Relaxed structures from a DFT study of one NH3 molecule in hydrogenated amorphous silicon carbonitride (SiCN:H) with 39% H (modelled as Si36N22C28H54)

They can include metastable forms, forms that only their symmetry keeps from distorting, and reference structures, such as a clean host or a free molecule. Many lattices were held, and may come from another functional. Learned potentials proposed many of the starting structures, and made any amorphous part.

A cell of the film with one added NH3 (28 C, 57 H, 23 N and 36 Si atoms), relaxed in r2SCAN+rVV10:
144
Lattice="11.5693 0.2679 -0.4327 0.2692 11.4984 0.0281 -0.4302 0.0328 11.6362" pbc="T T T"
C 7.872 11.118 0.108
Si 8.816 1.031 0.307
H 8.267 3.444 0.275
C 5.365 6.912 0.324
N 4.954 3.013 0.381
H 0.465 5.393 0.54
H 0.401 3.493 0.553
H 11.407 8.489 0.708
H 3.557 9.767 0.687
C 0.183 2.449 0.764
Si 3.407 3.704 0.931
C 8.011 2.638 0.982
H 11.016 2.742 1.133
Si 3.659 6.814 1.072
H 6.134 6.859 1.101
C 0.722 8.871 1.115
H 4.777 10.847 1.068
C 5.043 0.283 1.226
Si 1.76 1.536 1.175
Si 0.342 10.702 1.183
C 10.165 0.329 1.545
Si 6.267 3.111 1.547
Si 6.973 11.06 1.804
N 1.78 11.446 1.829
H 10.712 1.219 1.886
H 8.575 2.891 1.899
H 6.413 4.544 1.926
C 3.349 5.22 1.951
C 2.896 2.432 2.258
H 4.052 8.938 2.3
H 11.555 6.88 2.401
C 3.455 8.037 2.484
Si 4.302 1.272 2.593
H 4.265 5.07 2.55
Si 1.642 8.454 2.698
N 6.273 9.803 2.833
N 7.782 0.393 2.954
N 5.711 2.236 2.965
H 6.871 9.021 3.105
Si 9.676 11.287 3.215
H 9.624 9.798 3.28
Si 2.106 5.485 3.423
C 0.899 6.898 3.365
Si 2.106 11.337 3.509
H 5.616 6.755 3.651
N 1.447 9.782 3.809
Si 2.074 2.66 3.895
N 1.127 4.111 3.898
C 3.909 11.589 3.924
Si 6.864 1.451 3.988
Si 4.283 7.316 4.034
N 1.024 1.264 4.123
Si 5.332 10.384 4.229
H 7.274 3.628 4.299
H 0.619 7.027 4.421
N 7.713 2.776 4.649
N 3.325 5.912 4.642
H 10.759 5.721 4.683
H 1.156 9.499 4.732
N 10.526 11.73 4.784
Si 11.364 1.584 4.891
N 10.489 3.088 4.91
H 5.426 4.406 4.912
C 5.9 0.383 5.154
Si -0.025 4.216 5.241
H 9.505 8.658 5.248
C 4.747 8.803 5.154
C 3.214 2.768 5.426
Si 4.15 1.062 5.456
Si 4.062 4.525 5.493
H 8.579 5.604 5.559
Si 8.947 3.136 5.783
H 5.529 8.451 5.843
H 3.883 9.088 5.773
H 8.32 9.775 5.949
H 6.502 0.219 6.056
C 9.313 9.331 6.09
H 1.514 10.133 6.223
Si 10.643 10.636 6.224
H 0.774 8.512 6.314
C 8.656 4.88 6.378
N 0.939 4.205 6.681
N 0.729 1.441 6.789
H 1.501 5.05 6.814
C 0.775 9.519 6.757
N 3.8 0.276 6.942
Si 1.902 2.77 6.862
H 7.711 4.905 6.937
H 9.293 8.726 7.004
H 4.488 10.844 6.991
H 9.456 5.211 7.052
N 8.519 2.104 7.171
N 4.118 4.908 7.165
H 7.555 2.442 7.312
H 4.534 5.817 7.432
H 5.5 2.8 7.945
C 10.623 11.507 7.913
H 6.404 7.607 7.979
H 7.133 11.056 7.978
H 4.866 8.125 8.213
Si 0.325 0.843 8.345
Si 4.349 3.68 8.346
N 5.473 7.306 8.266
H 2.861 8.644 8.301
Si 8.804 0.934 8.416
Si 1.647 9.507 8.405
Si 3.289 0.769 8.493
C 2.817 2.604 8.471
H 11.293 5.02 8.722
H 0.788 6.094 8.695
N 7.75 11.34 8.735
C 2.041 11.262 8.889
H 10.89 6.699 9.174
H 9.264 8.629 9.182
H 5.569 1.097 9.323
H 5.543 7.075 9.257
Si 10.899 10.362 9.438
N 0.186 2.173 9.52
C 0.136 5.711 9.485
H 4.721 4.324 9.624
N 0.607 8.888 9.677
C 4.661 0.689 9.773
H 6.648 9.303 9.886
Si 1.788 2.696 10.041
C 9.395 9.378 9.979
H 5.156 11.13 10.011
H 8.513 2.669 10.08
Si 7.771 10.254 10.123
C 8.994 1.683 10.173
Si 10.796 1.843 10.435
H 3.57 9.462 10.632
Si 1.902 11.268 10.719
H 9.658 8.813 10.879
N 2.005 4.075 11.105
Si 1.055 5.533 11.082
C 0.04 11.296 11.086
H 6.347 0.203 11.24
Si 1.361 8.521 11.236
C 2.307 1.379 11.251
H 5.089 6.105 11.27
C 2.751 9.729 11.311
Si 4.143 1.397 11.432
N 2.004 6.934 11.438
H 5.071 7.886 11.417

A cell of the film with one added NH3 (28 C, 57 H, 23 N and 36 Si atoms), relaxed in r2SCAN+rVV10:
144
Lattice="11.5693 0.2679 -0.4327 0.2692 11.4984 0.0281 -0.4302 0.0328 11.6362" pbc="T T T"
C 7.865 11.097 0.104
Si 8.806 1.015 0.305
H 8.26 3.431 0.269
C 5.363 6.925 0.328
N 4.952 3.019 0.384
H 0.392 3.489 0.556
H 0.462 5.392 0.564
H 11.406 8.487 0.708
H 3.555 9.769 0.694
C 0.177 2.445 0.768
Si 3.403 3.704 0.938
C 8.004 2.627 0.979
H 11.011 2.737 1.138
Si 3.66 6.816 1.072
H 6.118 6.955 1.121
C 0.72 8.87 1.116
H 4.778 10.85 1.063
C 5.045 0.286 1.226
Si 1.757 1.534 1.18
Si 0.34 10.701 1.185
C 10.16 0.323 1.543
Si 6.265 3.105 1.551
H 8.644 7.458 1.768
Si 6.968 11.04 1.809
N 1.776 11.444 1.834
H 10.702 1.218 1.881
H 8.573 2.878 1.894
H 6.42 4.541 1.931
C 3.345 5.221 1.956
C 2.895 2.429 2.262
H 4.048 8.938 2.304
H 11.555 6.874 2.383
C 3.45 8.037 2.487
Si 4.301 1.265 2.597
H 4.262 5.073 2.555
H 7.883 6.374 2.724
N 8.312 7.3 2.721
Si 1.639 8.455 2.7
N 6.276 9.793 2.84
N 7.782 0.389 2.951
N 5.707 2.236 2.97
H 6.859 8.967 3.04
Si 9.675 11.282 3.217
H 9.147 7.237 3.303
H 9.634 9.797 3.287
Si 2.099 5.484 3.421
C 0.889 6.896 3.362
Si 2.108 11.333 3.513
H 5.599 6.735 3.655
N 1.443 9.78 3.812
Si 2.074 2.658 3.899
N 1.123 4.108 3.897
C 3.912 11.583 3.928
Si 6.864 1.443 3.986
Si 4.28 7.319 4.035
N 1.028 1.262 4.13
Si 5.343 10.37 4.228
H 7.24 3.62 4.331
H 0.599 7.023 4.415
N 7.71 2.772 4.648
N 3.31 5.916 4.647
H 10.749 5.715 4.673
H 1.16 9.496 4.737
N 10.527 11.729 4.787
Si 11.364 1.58 4.893
N 10.485 3.082 4.905
H 5.427 4.423 4.963
C 5.902 0.378 5.155
Si -0.033 4.209 5.234
H 9.523 8.654 5.247
C 4.743 8.795 5.163
C 3.215 2.772 5.434
Si 4.154 1.059 5.457
Si 4.043 4.535 5.495
H 8.563 5.596 5.55
Si 8.945 3.13 5.782
H 3.873 9.093 5.768
H 5.518 8.451 5.867
H 8.331 9.764 5.931
H 6.506 0.218 6.056
C 9.325 9.326 6.088
H 1.524 10.137 6.225
Si 10.649 10.633 6.226
H 0.787 8.516 6.316
C 8.656 4.877 6.371
N 0.925 4.207 6.679
N 0.726 1.445 6.794
H 1.481 5.055 6.808
C 0.786 9.522 6.76
N 3.805 0.286 6.95
Si 1.895 2.775 6.867
H 7.72 4.905 6.943
H 9.462 5.218 7.031
H 9.293 8.72 7
H 4.499 10.857 7.01
N 8.523 2.104 7.175
N 4.056 4.94 7.174
H 7.562 2.445 7.319
H 4.176 5.914 7.436
C 10.625 11.504 7.914
H 5.49 2.904 7.97
H 7.172 11.012 7.958
Si 0.324 0.841 8.349
H 2.881 8.647 8.307
Si 8.803 0.926 8.417
Si 4.308 3.729 8.382
Si 1.661 9.506 8.408
Si 3.289 0.781 8.498
C 2.806 2.616 8.481
H 0.75 6.077 8.708
N 7.748 11.335 8.732
H 11.256 5.012 8.76
C 2.045 11.266 8.893
H 10.867 6.697 9.204
H 9.27 8.618 9.181
H 5.57 1.118 9.322
Si 10.902 10.357 9.437
N 0.177 2.171 9.525
C 0.108 5.704 9.511
H 4.638 4.403 9.653
N 0.614 8.888 9.676
C 4.663 0.707 9.773
H 6.651 9.28 9.855
C 9.398 9.369 9.976
H 5.162 11.147 10.001
Si 1.775 2.695 10.051
H 8.507 2.66 10.082
Si 7.767 10.237 10.114
C 8.987 1.673 10.175
Si 10.789 1.836 10.44
H 3.571 9.463 10.639
Si 1.903 11.268 10.723
H 9.664 8.808 10.878
N 1.994 4.073 11.116
Si 1.045 5.532 11.098
C 0.039 11.292 11.088
Si 1.362 8.521 11.237
C 2.305 1.38 11.256
H 5.133 6.095 11.319
C 2.751 9.729 11.317
H 6.607 11.681 11.268
Si 4.143 1.401 11.435
N 1.998 6.931 11.443
H 5.042 7.867 11.364

A cell of the film with one added NH3 (28 C, 57 H, 23 N and 36 Si atoms), relaxed in r2SCAN+rVV10:
144
Lattice="11.5693 0.2679 -0.4327 0.2692 11.4984 0.0281 -0.4302 0.0328 11.6362" pbc="T T T"
C 7.862 11.1 0.076
Si 8.816 1.005 0.302
H 8.299 3.42 0.317
C 5.356 6.911 0.287
N 4.968 3.003 0.388
H 0.411 3.483 0.575
H 0.481 5.376 0.59
H 11.402 8.481 0.694
H 3.554 9.751 0.674
C 0.193 2.438 0.779
Si 3.416 3.692 0.934
C 8.019 2.607 1.006
Si 3.66 6.808 1.049
H 6.134 6.79 1.049
H 11.026 2.726 1.149
C 0.719 8.859 1.103
H 4.766 10.835 1.061
C 5.042 0.265 1.223
Si 1.768 1.523 1.18
Si 0.345 10.69 1.176
C 10.167 0.307 1.539
Si 6.278 3.088 1.569
Si 6.97 11.023 1.783
N 1.782 11.432 1.828
H 10.707 1.203 1.876
H 8.573 2.837 1.935
H 6.419 4.522 1.945
C 3.357 5.215 1.939
C 2.909 2.417 2.26
H 4.053 8.927 2.285
H 11.556 6.867 2.403
H 4.277 5.077 2.534
C 3.456 8.025 2.469
Si 4.309 1.248 2.598
Si 1.642 8.442 2.685
N 6.26 9.771 2.816
N 7.784 0.34 2.94
N 5.722 2.202 2.981
H 6.856 8.987 3.086
Si 9.685 11.262 3.209
H 9.662 9.774 3.286
Si 2.112 5.472 3.406
C 0.905 6.885 3.358
Si 2.104 11.322 3.509
H 5.62 6.74 3.632
N 1.444 9.766 3.801
Si 2.083 2.645 3.894
N 1.141 4.098 3.885
C 3.907 11.567 3.924
Si 6.876 1.386 3.986
Si 4.289 7.304 4.015
N 1.029 1.253 4.126
Si 5.327 10.352 4.221
H 0.635 7.018 4.415
H 7.132 3.494 4.524
N 3.332 5.898 4.63
N 7.736 2.682 4.675
H 10.78 5.728 4.658
H 1.171 9.475 4.728
N 10.51 11.739 4.787
Si 11.358 1.589 4.885
N 10.49 3.095 4.88
H 5.44 4.397 4.942
C 5.901 0.326 5.148
C 4.733 8.776 5.149
Si -0.021 4.213 5.218
H 9.503 8.669 5.227
H 8.552 5.554 5.253
C 3.226 2.756 5.429
Si 4.162 1.038 5.455
Si 4.058 4.517 5.48
H 3.853 9.072 5.74
Si 8.956 3.157 5.785
H 5.498 8.441 5.866
H 8.323 9.742 6.012
C 9.329 9.315 6.094
H 6.777 11.639 6.07
C 8.575 4.946 6.163
H 1.51 10.157 6.215
Si 10.637 10.637 6.225
H 0.776 8.532 6.297
H 7.576 4.99 6.616
N 0.939 4.209 6.666
C 0.777 9.535 6.749
N 0.722 1.451 6.787
H 1.494 5.058 6.788
Si 1.899 2.772 6.86
H 9.289 5.4 6.86
N 3.816 0.275 6.953
H 9.352 8.685 6.99
H 4.485 10.835 7.011
N 4.086 4.932 7.155
N 8.719 2.363 7.354
H 4.093 5.911 7.421
H 8.313 3.125 7.919
C 10.61 11.516 7.906
H 5.495 2.901 7.97
H 6.913 11.446 8.121
Si 0.313 0.851 8.342
H 2.867 8.645 8.296
Si 8.819 0.992 8.422
Si 4.314 3.721 8.369
Si 1.65 9.509 8.396
Si 3.284 0.778 8.493
C 2.807 2.613 8.475
H 0.675 6.027 8.709
N 7.767 11.359 8.661
H 11.177 4.991 8.818
H 7.344 5.584 8.814
C 2.038 11.267 8.883
H 9.262 8.633 9.159
H 5.55 1.184 9.331
H 10.84 6.694 9.255
Si 10.891 10.367 9.423
N 0.186 2.17 9.532
N 7.668 4.859 9.453
C 0.058 5.678 9.542
H 4.612 4.411 9.642
N 0.598 8.888 9.662
C 4.665 0.714 9.767
H 6.615 9.329 9.793
H 8.474 5.248 9.942
C 9.372 9.399 9.941
Si 1.782 2.688 10.049
Si 7.745 10.274 10.046
H 5.198 11.159 9.976
H 8.526 2.672 10.112
H 6.928 4.744 10.146
C 9.004 1.684 10.197
Si 10.801 1.837 10.448
H 3.567 9.45 10.618
Si 1.902 11.261 10.713
H 9.603 8.862 10.867
N 2.004 4.065 11.112
Si 1.043 5.517 11.104
C 0.043 11.287 11.082
H 6.34 0.212 11.237
H 5.049 6.152 11.174
Si 1.354 8.514 11.219
C 2.311 1.37 11.254
C 2.749 9.717 11.296
Si 4.145 1.388 11.437
N 1.992 6.923 11.424
H 5.083 7.908 11.429

A cell of the film with one added NH3 (28 C, 57 H, 23 N and 36 Si atoms), relaxed in r2SCAN+rVV10:
144
Lattice="11.5693 0.2679 -0.4327 0.2692 11.4984 0.0281 -0.4302 0.0328 11.6362" pbc="T T T"
H 8.506 6.698 0.053
C 7.866 11.105 0.098
Si 8.813 1.017 0.301
H 8.265 3.433 0.265
H 9.981 6.028 0.301
C 5.376 6.925 0.331
N 4.956 3.018 0.38
H 0.399 3.49 0.551
H 0.502 5.383 0.594
N 9.25 6.587 0.743
H 11.4 8.489 0.718
H 3.555 9.77 0.692
C 0.179 2.446 0.763
Si 3.409 3.705 0.934
C 8.011 2.629 0.975
H 11.015 2.738 1.135
Si 3.668 6.819 1.07
H 6.131 6.868 1.123
C 0.72 8.866 1.114
H 4.778 10.85 1.062
C 5.045 0.285 1.224
Si 1.76 1.535 1.176
Si 0.344 10.695 1.182
C 10.164 0.322 1.541
Si 6.27 3.108 1.545
H 8.859 6.006 1.484
Si 6.973 11.052 1.8
N 1.779 11.447 1.83
H 10.706 1.216 1.88
H 8.579 2.881 1.889
H 6.43 4.542 1.925
C 3.352 5.224 1.951
C 2.897 2.433 2.258
H 4.052 8.943 2.298
H 11.543 6.905 2.406
C 3.457 8.04 2.483
Si 4.304 1.271 2.592
H 4.267 5.072 2.552
Si 1.641 8.455 2.697
N 6.271 9.802 2.836
N 7.783 0.389 2.949
N 5.712 2.238 2.964
H 6.872 9.02 3.103
Si 9.677 11.279 3.213
H 9.624 9.794 3.284
Si 2.101 5.49 3.417
C 0.896 6.902 3.368
Si 2.108 11.338 3.51
H 5.618 6.758 3.658
N 1.451 9.783 3.809
Si 2.076 2.663 3.896
N 1.127 4.113 3.897
C 3.912 11.592 3.925
Si 6.867 1.447 3.982
Si 4.285 7.326 4.032
N 1.03 1.267 4.127
Si 5.334 10.385 4.233
H 7.282 3.625 4.288
H 0.627 7.033 4.426
N 7.715 2.773 4.645
N 3.323 5.919 4.64
H 10.751 5.72 4.668
H 1.15 9.502 4.729
N 10.532 11.727 4.782
Si 11.366 1.582 4.89
N 10.489 3.085 4.904
H 5.434 4.418 4.965
C 5.903 0.385 5.154
Si -0.031 4.216 5.234
H 9.532 8.644 5.248
C 4.737 8.806 5.162
C 3.217 2.777 5.432
Si 4.154 1.067 5.456
Si 4.05 4.538 5.492
H 8.563 5.591 5.535
Si 8.948 3.131 5.78
H 3.859 9.104 5.754
H 5.502 8.467 5.879
H 8.337 9.767 5.916
H 6.505 0.224 6.056
C 9.327 9.324 6.081
H 1.527 10.133 6.222
Si 10.652 10.63 6.222
H 0.789 8.513 6.314
C 8.652 4.878 6.363
N 0.926 4.21 6.681
N 0.729 1.446 6.791
H 1.482 5.057 6.811
C 0.789 9.519 6.758
N 3.808 0.289 6.946
Si 1.896 2.777 6.865
H 7.71 4.905 6.926
H 9.45 5.229 7.027
H 9.285 8.727 6.999
H 4.509 10.864 7.006
N 8.522 2.098 7.167
N 4.06 4.942 7.171
H 7.556 2.43 7.303
H 4.169 5.916 7.436
C 10.628 11.501 7.911
H 5.491 2.902 7.958
H 7.188 10.997 7.952
Si 0.327 0.839 8.346
H 2.883 8.646 8.304
Si 8.806 0.924 8.413
Si 4.312 3.728 8.376
Si 1.663 9.504 8.406
Si 3.291 0.78 8.495
C 2.809 2.616 8.477
H 0.696 6.092 8.724
N 7.75 11.334 8.73
H 11.231 5.009 8.795
C 2.048 11.265 8.89
H 9.274 8.614 9.188
H 5.573 1.115 9.318
H 10.831 6.687 9.257
Si 10.903 10.353 9.438
N 0.183 2.169 9.523
C 0.079 5.705 9.541
H 4.649 4.398 9.648
N 0.617 8.886 9.674
C 4.666 0.706 9.77
H 6.658 9.277 9.859
Si 1.78 2.694 10.047
C 9.403 9.367 9.982
H 5.163 11.145 9.997
H 8.511 2.661 10.078
Si 7.775 10.236 10.114
C 8.992 1.674 10.17
Si 10.793 1.834 10.435
H 3.573 9.46 10.638
Si 1.905 11.267 10.72
H 9.652 8.809 10.891
N 2.002 4.074 11.109
Si 1.057 5.533 11.104
C 0.043 11.291 11.085
H 6.345 0.196 11.231
Si 1.362 8.521 11.238
C 2.308 1.38 11.253
H 5.116 6.136 11.262
C 2.753 9.728 11.314
Si 4.145 1.4 11.431
N 2.008 6.933 11.438
H 5.087 7.904 11.434

A cell of the film with one added NH3 (28 C, 57 H, 23 N and 36 Si atoms), relaxed in r2SCAN+rVV10:
144
Lattice="11.5693 0.2679 -0.4327 0.2692 11.4984 0.0281 -0.4302 0.0328 11.6362" pbc="T T T"
C 7.894 11.104 0.041
Si 8.835 1.02 0.238
H 8.289 3.434 0.203
C 5.385 6.921 0.239
N 4.976 3.017 0.313
H 0.412 3.486 0.484
H 0.48 5.392 0.479
H 11.432 8.485 0.64
H 3.581 9.766 0.625
C 0.2 2.441 0.697
C 8.032 2.63 0.911
Si 3.428 3.704 0.867
Si 3.687 6.813 1.001
H 6.163 6.847 1.007
C 0.747 8.866 1.046
H 4.801 10.848 0.996
Si 1.782 1.534 1.109
H 11.036 2.732 1.068
Si 0.366 10.697 1.116
C 5.068 0.284 1.157
C 10.186 0.32 1.477
Si 6.29 3.109 1.479
Si 6.994 11.051 1.739
H 10.73 1.212 1.82
H 8.598 2.882 1.827
N 1.802 11.444 1.762
H 6.444 4.541 1.86
C 3.375 5.22 1.885
C 2.918 2.43 2.191
H 4.075 8.937 2.231
H 11.576 6.881 2.335
C 3.48 8.034 2.414
Si 4.326 1.27 2.526
H 4.291 5.072 2.485
Si 1.668 8.452 2.629
N 6.29 9.801 2.771
N 7.804 0.388 2.887
N 5.733 2.236 2.899
H 6.883 9.014 3.04
Si 9.697 11.278 3.148
H 9.64 9.79 3.213
C 0.92 6.897 3.299
Si 2.127 5.484 3.351
Si 2.132 11.334 3.442
H 5.638 6.76 3.599
N 1.471 9.78 3.74
Si 2.099 2.658 3.829
N 1.149 4.109 3.826
Si 6.885 1.444 3.921
C 3.933 11.592 3.857
Si 4.306 7.331 3.973
N 1.052 1.262 4.059
H 7.329 3.622 4.2
Si 5.349 10.378 4.171
H 0.642 7.027 4.355
N 7.734 2.768 4.584
H 10.767 5.709 4.6
N 3.343 5.916 4.577
H 1.19 9.496 4.665
N 10.555 11.717 4.716
Si 11.39 1.574 4.822
N 10.511 3.075 4.832
H 5.46 4.412 4.921
C 5.923 0.38 5.089
C 4.727 8.816 5.094
Si -0.012 4.207 5.159
H 9.58 8.641 5.154
Si 4.175 1.064 5.39
C 3.238 2.774 5.364
Si 4.07 4.539 5.429
H 8.528 5.573 5.47
H 3.82 9.129 5.633
Si 8.974 3.121 5.712
H 5.439 8.479 5.865
H 6.522 0.216 5.992
C 9.404 9.272 6.031
H 8.379 9.657 5.972
H 0.832 8.515 6.245
H 1.571 10.137 6.158
Si 10.689 10.62 6.154
C 8.676 4.868 6.296
N 0.942 4.201 6.609
N 0.75 1.44 6.724
H 1.487 5.055 6.741
C 0.83 9.522 6.689
Si 1.917 2.773 6.796
N 3.827 0.288 6.88
H 7.761 4.863 6.9
H 9.489 5.247 6.927
H 9.479 8.632 6.918
H 4.525 10.86 6.942
N 8.548 2.09 7.1
N 4.084 4.959 7.107
H 7.582 2.423 7.236
H 3.949 5.93 7.371
H 6.139 6.348 7.556
H 7.449 7.31 7.704
N 6.435 7.294 7.8
C 10.652 11.494 7.843
H 5.503 2.941 7.881
H 7.225 10.961 7.889
H 2.915 8.642 8.249
Si 0.35 0.834 8.28
Si 8.829 0.915 8.345
Si 4.317 3.746 8.316
Si 1.697 9.503 8.341
Si 3.315 0.782 8.429
C 2.826 2.618 8.412
H 0.799 6.082 8.63
H 11.299 5.015 8.666
N 7.773 11.324 8.665
H 6.236 7.423 8.791
C 2.074 11.264 8.826
H 10.908 6.698 9.113
H 9.287 8.625 9.098
H 5.596 1.129 9.249
C 0.149 5.705 9.425
Si 10.929 10.35 9.368
N 0.203 2.163 9.457
H 4.646 4.411 9.593
N 0.642 8.884 9.606
C 4.692 0.712 9.701
H 6.673 9.29 9.828
C 9.425 9.361 9.906
H 5.196 11.152 9.921
Si 1.798 2.691 9.983
H 8.533 2.656 10.008
C 9.012 1.669 10.103
Si 7.799 10.238 10.058
Si 10.813 1.83 10.369
H 3.598 9.462 10.57
Si 1.928 11.265 10.655
H 9.69 8.782 10.796
N 2.019 4.072 11.044
Si 1.071 5.531 11.022
C 0.064 11.287 11.018
C 2.331 1.377 11.187
H 5.105 6.141 11.154
Si 1.389 8.518 11.168
C 2.778 9.726 11.247
H 6.637 11.684 11.197
Si 4.168 1.4 11.365
N 2.024 6.928 11.371
H 5.086 7.908 11.354

A cell of the film with one added NH3 (28 C, 57 H, 23 N and 36 Si atoms), relaxed in r2SCAN+rVV10:
144
Lattice="11.5693 0.2679 -0.4327 0.2692 11.4984 0.0281 -0.4302 0.0328 11.6362" pbc="T T T"
Si 4.544 1.366 -0.122
C 7.836 11.097 0.181
H 8.227 3.429 0.344
Si 8.777 1.015 0.383
C 5.335 6.928 0.408
N 4.923 3.018 0.463
H 0.364 3.489 0.636
H 0.437 5.391 0.65
C 0.148 2.444 0.847
H 11.376 8.487 0.787
H 3.524 9.768 0.773
Si 3.375 3.703 1.017
C 7.975 2.627 1.057
H 4.749 10.848 1.143
H 10.983 2.736 1.217
Si 3.632 6.816 1.151
H 6.091 6.954 1.199
C 0.69 8.869 1.195
C 5.016 0.283 1.305
Si 1.728 1.534 1.259
Si 0.31 10.7 1.263
C 10.131 0.323 1.621
Si 6.236 3.103 1.63
H 8.627 7.323 1.879
Si 6.94 11.038 1.887
N 1.748 11.444 1.913
H 10.673 1.218 1.959
H 8.546 2.881 1.969
H 6.391 4.539 2.01
C 3.318 5.221 2.035
C 2.866 2.428 2.342
H 4.019 8.937 2.384
H 11.524 6.874 2.47
H 4.234 5.072 2.635
C 3.421 8.036 2.567
Si 4.273 1.264 2.675
N 8.287 7.258 2.839
Si 1.61 8.454 2.779
H 7.795 6.367 2.907
N 6.249 9.79 2.919
N 7.753 0.387 3.029
N 5.679 2.234 3.049
H 6.838 8.971 3.124
Si 9.647 11.28 3.295
C 0.862 6.896 3.444
H 9.117 7.18 3.427
H 9.607 9.796 3.365
Si 2.071 5.483 3.501
Si 2.08 11.333 3.592
H 5.571 6.736 3.737
N 1.414 9.78 3.891
Si 2.047 2.657 3.978
N 1.095 4.108 3.977
C 3.884 11.581 4.007
Si 6.835 1.441 4.064
Si 4.25 7.319 4.116
N 1 1.262 4.21
Si 5.315 10.368 4.307
H 7.22 3.617 4.399
H 0.578 7.024 4.498
N 7.683 2.769 4.725
N 3.283 5.915 4.727
H 10.724 5.717 4.755
H 1.123 9.498 4.814
N 10.498 11.729 4.865
Si 11.336 1.58 4.972
N 10.458 3.083 4.985
H 5.399 4.42 5.038
C 5.874 0.376 5.234
C 4.71 8.796 5.243
Si -0.059 4.21 5.315
H 9.474 8.666 5.319
Si 4.126 1.057 5.536
C 3.187 2.771 5.513
Si 4.016 4.533 5.573
H 8.534 5.595 5.614
H 3.836 9.097 5.84
Si 8.916 3.131 5.859
H 5.479 8.453 5.954
H 8.296 9.773 6.029
H 6.478 0.216 6.135
C 9.289 9.33 6.169
H 1.492 10.136 6.303
Si 10.618 10.633 6.305
C 8.62 4.879 6.44
H 0.755 8.515 6.395
N 0.899 4.207 6.759
C 0.754 9.521 6.839
N 0.698 1.445 6.873
Si 1.868 2.774 6.947
H 1.454 5.055 6.889
N 3.777 0.285 7.029
H 7.678 4.907 7.002
H 9.418 5.227 7.106
H 9.266 8.716 7.076
H 4.472 10.856 7.089
N 8.494 2.105 7.252
N 4.033 4.938 7.252
H 7.53 2.441 7.392
H 4.143 5.912 7.515
H 7.145 11.014 8.035
C 10.596 11.505 7.993
H 5.463 2.901 8.051
Si 0.295 0.841 8.428
H 2.851 8.646 8.384
Si 8.775 0.928 8.495
Si 4.281 3.727 8.461
Si 1.631 9.506 8.486
Si 3.26 0.779 8.577
C 2.778 2.615 8.56
H 0.71 6.061 8.786
N 7.719 11.338 8.809
H 11.209 5.009 8.858
C 2.016 11.265 8.972
H 10.837 6.7 9.291
H 9.242 8.617 9.259
H 5.542 1.112 9.402
Si 10.872 10.357 9.516
N 0.15 2.171 9.604
C 0.071 5.7 9.597
H 4.61 4.402 9.732
N 0.584 8.887 9.755
C 4.634 0.704 9.853
H 6.622 9.283 9.929
Si 1.747 2.694 10.131
C 9.369 9.37 10.053
H 5.129 11.143 10.082
H 8.478 2.66 10.161
Si 7.738 10.239 10.189
C 8.959 1.674 10.253
Si 10.76 1.836 10.518
H 3.541 9.462 10.719
Si 1.873 11.267 10.802
H 9.632 8.81 10.957
N 1.966 4.073 11.195
Si 1.016 5.531 11.18
C 0.01 11.291 11.166
C 2.276 1.379 11.335
Si 1.333 8.52 11.316
H 6.577 11.681 11.346
H 5.106 6.103 11.392
H 5.014 7.874 11.45
C 2.721 9.728 11.396
N 1.969 6.93 11.522
